Relaxed structures: Mg(OH)2 on ZrNI

In the stack, the two sheets are strained by up to about 3% to share a cell.

The stack (H8I6Mg4N6O8Zr6), relaxed in r2SCAN+rVV10:
38
Lattice="6.3479 0 0 3.174 5.4975 0 0 0 27.7952" pbc="T T F"
I 4.232 0 6.962
I 1.058 1.833 6.962
I 4.232 3.665 6.961
Zr 0 0 9.184
Zr 3.174 1.833 9.184
Zr 6.348 3.665 9.184
N 2.116 0 9.602
N 5.29 1.833 9.602
N 2.116 3.665 9.602
N 0 0 11.355
N 3.174 1.833 11.355
N 6.348 3.665 11.356
Zr 2.116 0.001 11.776
Zr 5.29 1.832 11.776
Zr 2.116 3.665 11.776
I 7.404 1.834 14.005
I 4.235 3.665 14.001
I 7.405 5.497 14.007
H 1.899 1.085 16.817
H 5.072 1.088 16.814
H 3.481 3.836 16.819
H 6.658 3.835 16.813
O 1.899 1.084 17.777
O 5.072 1.087 17.776
O 3.483 3.834 17.78
O 6.658 3.834 17.775
Mg 0.31 0.17 18.798
Mg 3.483 0.17 18.798
Mg 1.897 2.919 18.797
Mg 5.07 2.919 18.797
O 3.484 2.002 19.821
O 6.658 2.002 19.821
O 5.071 4.751 19.821
O 8.244 4.751 19.821
H 3.484 2.003 20.782
H 6.658 2.003 20.782
H 5.071 4.751 20.782
H 8.245 4.751 20.782
